Relaxed surfaces of LaAgZnTeO6 (P21)

Miller indices refer to the conventional cell with roughly a = 5.5 Å, b = 5.6 Å, c = 8.0 Å, beta = 90.1°. A slab's termination, or an adsorbate's site, needn't be the most stable one. Unless it was free, the lattice is the bulk crystal's, which may come from another functional.

A (011) slab (6 Ag, 6 La, 36 O, 6 Te and 6 Zn atoms), relaxed in r2SCAN with the first 20 atoms held:
60
Lattice="5.5306 0 0 -0.1124 9.8311 0 0 0 28.9885" pbc="T T F"
Zn 1.439 1.161 12.379
O 0.283 7.103 13.084
O 2.678 2.589 13.24
O 5.247 1.915 13.267
Ag 4.205 9.499 13.32
O 4.487 4.483 13.379
La 1.388 4.687 13.443
O 1.834 9.479 13.554
O 2.852 6.826 13.698
Te 4.139 2.89 14.507
Te 1.391 7.888 14.452
O 5.369 8.58 15.344
O 2.922 4.093 15.439
O 0.161 3.459 15.483
O 1.043 6.246 15.507
Ag 1.325 1.238 15.578
O 3.697 1.462 15.646
La 4.143 6.229 15.72
O 2.609 8.303 15.916
Zn 4.091 9.638 16.61
Ag 4.235 5.902 8.6
Zn 1.2 7.921 8.726
O 4.899 8.312 8.718
O 2.406 9.375 8.686
O 4.542 1.307 8.819
O 0.077 4.007 8.806
O 1.925 6.208 8.788
La 1.354 1.662 8.968
O 2.721 3.639 9.131
Te 3.983 9.588 9.834
Te 1.398 4.768 9.921
O 0.181 0.249 10.848
O 2.931 1.01 10.858
O 0.032 5.634 10.931
O 1.049 3.147 11.094
La 4.159 3.134 11.052
O 3.504 8.249 11.11
O 2.696 5.199 11.32
Ag 1.244 8.087 11.264
Zn 4.083 6.567 11.967
Zn 1.489 4.2 16.961
Ag 4.422 2.742 17.651
O 2.695 5.665 17.816
O 5.246 4.943 17.872
O 4.527 7.595 17.908
O 0.089 0.68 18.022
La 1.418 7.724 18.049
O 2.119 2.673 18.098
O 2.726 9.827 18.192
Te 4.149 5.98 19.091
Te 1.6 1.199 19.166
O 2.981 7.214 19.966
O 0.119 6.583 20.052
La 4.23 9.18 20.058
O 1.037 9.407 20.1
Zn 4.285 2.861 20.22
O 0.548 2.299 20.34
Ag 1.298 4.621 20.291
O 3.627 4.593 20.283
O 3.108 1.39 20.401

A (001) slab (4 Ag, 4 La, 24 O, 4 Te and 4 Zn atoms), relaxed in r2SCAN:
40
Lattice="5.4995 0 0 0 5.5306 0 0 0 31.8998" pbc="T T F"
O 5.393 3.597 7.972
Ag 0.252 1.42 8.054
O 1.196 0.031 9.59
Te 0.006 4.041 9.757
Zn 2.787 1.277 9.858
O 4.063 5.311 9.949
O 1.439 2.757 10.204
O 4.23 2.636 10.333
O 0.165 4.349 11.733
La 0.071 1.242 11.864
La 2.818 4.023 11.872
O 2.609 0.945 12.009
O 4.167 2.5 13.462
O 1.513 2.734 13.548
O 3.896 5.284 13.938
Te 2.73 1.284 13.972
O 1.185 0.16 14.144
Zn 5.494 3.971 14.189
O 2.949 1.701 15.792
Ag 2.704 4.092 15.916
Ag 5.454 1.101 15.983
O 0.199 3.493 16.108
Zn 2.744 1.223 17.711
O 3.935 5.034 17.756
Te 5.48 3.91 17.928
O 1.146 5.441 17.962
O 4.263 2.46 18.352
O 1.417 2.693 18.438
O 5.359 4.249 19.891
La 0.069 1.17 20.028
La 2.821 3.952 20.035
O 2.915 0.844 20.167
O 1.48 2.558 21.567
O 4.188 2.436 21.696
Zn 0.037 3.916 22.042
O 1.313 5.414 21.951
Te 2.756 1.153 22.143
O 3.945 5.162 22.31
Ag 3.002 3.774 23.846
O 2.643 1.597 23.928

A (101) slab (6 Ag, 6 La, 36 O, 6 Te and 6 Zn atoms), relaxed in r2SCAN:
60
Lattice="5.4995 0 0 0 9.7859 0 0 0 29.085" pbc="T T F"
O 1.514 9.674 8.359
O 4.235 9.399 8.635
Zn 5.489 0.97 8.771
Ag 2.81 3.109 8.775
La 0.175 7.398 8.842
O 4.17 4.997 8.925
O 1.371 5.216 8.938
O 0.38 2.724 9.006
O 2.596 7.458 9.169
Te 2.701 9.266 9.815
Te 0.082 4.321 9.969
O 2.96 1.284 10.407
O 1.052 8.874 10.823
O 5.459 6.153 10.895
La 2.875 5.974 11.032
O 4.309 3.754 11.334
O 1.445 3.939 11.305
O 3.749 8.509 11.266
Ag 5.277 0.983 11.398
Zn 2.732 2.478 12.02
Zn 5.498 7.836 12.365
O 1.548 6.612 13.077
O 1.113 1.939 13.185
O 4.205 6.471 13.303
Ag 2.684 9.331 13.288
La 0.112 4.443 13.396
O 3.921 1.683 13.545
O 2.724 4.358 13.769
O 0.117 9.181 13.847
Te 5.499 1.142 14.549
Te 2.749 6.181 14.536
O 2.866 7.928 15.238
O 5.474 2.965 15.316
O 1.171 5.64 15.54
La 2.862 2.88 15.689
O 1.455 0.852 15.782
Ag 5.434 7.778 15.797
O 3.863 5.384 15.9
O 4.298 0.711 16.008
Zn 2.749 9.273 16.72
Zn 5.482 4.845 17.065
Ag 2.527 6.34 17.687
O 4.195 3.384 17.78
O 1.559 3.569 17.751
O 0.999 8.6 17.818
La 0.126 1.349 18.053
O 2.71 1.17 18.19
O 3.801 8.235 18.262
O 0.21 6.039 18.678
Te 2.832 3.002 19.116
Te 5.45 7.843 19.27
O 5.346 9.651 19.916
O 4.121 2.107 20.147
O 3.129 4.599 20.079
O 1.42 2.326 20.16
La 2.925 9.711 20.243
Ag 0.06 4.214 20.31
Zn 2.739 6.353 20.313
O 1.485 7.709 20.449
O 4.264 7.435 20.726
